Relaxed structures from a DFT study of a single Cu adatom at an A step (with a square microfacet) of fcc Co(111)

They can include metastable forms and reference structures, such as a clean host or a free molecule. Learned potentials proposed many of the starting structures, and made any amorphous part.

A clean slab (Co80, net moment 146.8 μB), relaxed in r2SCAN+rVV10 with the first 40 atoms held:
80
Lattice="9.9088 0 0 0 10.2138 0 0 0 23.6" pbc="T T F"
Co 0 1.202 2
Co 2.477 1.202 2
Co 4.954 1.202 2
Co 7.432 1.202 2
Co 1.239 9.313 2.425
Co 3.716 9.313 2.425
Co 6.193 9.313 2.425
Co 8.67 9.313 2.425
Co 0 7.21 2.85
Co 2.477 7.21 2.85
Co 4.954 7.21 2.85
Co 7.432 7.21 2.85
Co 1.239 5.107 3.275
Co 3.716 5.107 3.275
Co 6.193 5.107 3.275
Co 8.67 5.107 3.275
Co 0 3.004 3.699
Co 2.477 3.004 3.699
Co 4.954 3.004 3.699
Co 7.432 3.004 3.699
Co 1.239 0.901 4.124
Co 3.716 0.901 4.124
Co 6.193 0.901 4.124
Co 8.67 0.901 4.124
Co 0 9.012 4.549
Co 2.477 9.012 4.549
Co 4.954 9.012 4.549
Co 7.432 9.012 4.549
Co 1.239 6.909 4.974
Co 3.716 6.909 4.974
Co 6.193 6.909 4.974
Co 8.67 6.909 4.974
Co 0 4.806 5.399
Co 2.477 4.806 5.399
Co 4.954 4.806 5.399
Co 7.432 4.806 5.399
Co 1.239 2.704 5.824
Co 3.716 2.704 5.824
Co 6.193 2.704 5.824
Co 8.67 2.704 5.824
Co 0 0.588 6.269
Co 2.477 0.588 6.269
Co 4.954 0.588 6.269
Co 7.432 0.588 6.269
Co 1.239 8.699 6.694
Co 3.716 8.699 6.694
Co 6.193 8.699 6.694
Co 8.67 8.699 6.694
Co 0 6.599 7.109
Co 2.477 6.599 7.109
Co 4.954 6.599 7.109
Co 7.432 6.599 7.109
Co 1.239 4.504 7.524
Co 3.716 4.504 7.524
Co 6.193 4.504 7.524
Co 8.67 4.504 7.524
Co 0 2.393 7.942
Co 2.477 2.393 7.942
Co 4.954 2.393 7.942
Co 7.432 2.393 7.942
Co 1.239 0.298 8.435
Co 3.716 0.298 8.435
Co 6.193 0.298 8.435
Co 8.67 0.298 8.435
Co 0 8.41 8.749
Co 2.477 8.41 8.749
Co 4.954 8.41 8.749
Co 7.432 8.41 8.749
Co 1.239 6.33 9.158
Co 3.716 6.33 9.158
Co 6.193 6.33 9.158
Co 8.67 6.33 9.158
Co 0 4.234 9.557
Co 2.477 4.234 9.557
Co 4.954 4.234 9.557
Co 7.432 4.234 9.557
Co 1.239 2.19 9.959
Co 3.716 2.19 9.959
Co 6.193 2.19 9.959
Co 8.67 2.19 9.959

A clean slab (Co80, net moment 141 μB), relaxed in RPBE with the first 40 atoms held:
80
Lattice="10.0595 0 0 0 10.3691 0 0 0 23.959" pbc="T T F"
Co 0 1.22 2.03
Co 2.515 1.22 2.03
Co 5.03 1.22 2.03
Co 7.545 1.22 2.03
Co 1.258 9.454 2.462
Co 3.772 9.454 2.462
Co 6.287 9.454 2.462
Co 8.802 9.454 2.462
Co 0 7.319 2.893
Co 2.515 7.319 2.893
Co 5.03 7.319 2.893
Co 7.545 7.319 2.893
Co 1.258 5.185 3.324
Co 3.772 5.185 3.324
Co 6.287 5.185 3.324
Co 8.802 5.185 3.324
Co 0 3.05 3.756
Co 2.515 3.05 3.756
Co 5.03 3.05 3.756
Co 7.545 3.05 3.756
Co 1.258 0.915 4.187
Co 3.772 0.915 4.187
Co 6.287 0.915 4.187
Co 8.802 0.915 4.187
Co 0 9.149 4.618
Co 2.515 9.149 4.618
Co 5.03 9.149 4.618
Co 7.545 9.149 4.618
Co 1.258 7.014 5.05
Co 3.772 7.014 5.05
Co 6.287 7.014 5.05
Co 8.802 7.014 5.05
Co 0 4.88 5.481
Co 2.515 4.88 5.481
Co 5.03 4.88 5.481
Co 7.545 4.88 5.481
Co 1.258 2.745 5.912
Co 3.772 2.745 5.912
Co 6.287 2.745 5.912
Co 8.802 2.745 5.912
Co 0 0.596 6.375
Co 2.515 0.596 6.375
Co 5.03 0.596 6.375
Co 7.545 0.596 6.375
Co 1.258 8.832 6.81
Co 3.772 8.832 6.81
Co 6.287 8.832 6.81
Co 8.802 8.832 6.81
Co 0 6.702 7.238
Co 2.515 6.702 7.238
Co 5.03 6.702 7.238
Co 7.545 6.702 7.238
Co 1.258 4.571 7.659
Co 3.772 4.571 7.659
Co 6.287 4.571 7.659
Co 8.802 4.571 7.659
Co 0 2.426 8.082
Co 2.515 2.426 8.082
Co 5.03 2.426 8.082
Co 7.545 2.426 8.082
Co 1.258 0.286 8.559
Co 3.772 0.286 8.559
Co 6.287 0.286 8.559
Co 8.802 0.286 8.559
Co 0 8.527 8.898
Co 2.515 8.527 8.898
Co 5.03 8.527 8.898
Co 7.545 8.527 8.898
Co 1.258 6.397 9.321
Co 3.772 6.397 9.321
Co 6.287 6.397 9.321
Co 8.802 6.397 9.321
Co 0 4.27 9.734
Co 2.515 4.27 9.734
Co 5.03 4.27 9.734
Co 7.545 4.27 9.734
Co 1.258 2.179 10.127
Co 3.772 2.179 10.127
Co 6.287 2.179 10.127
Co 8.802 2.179 10.127
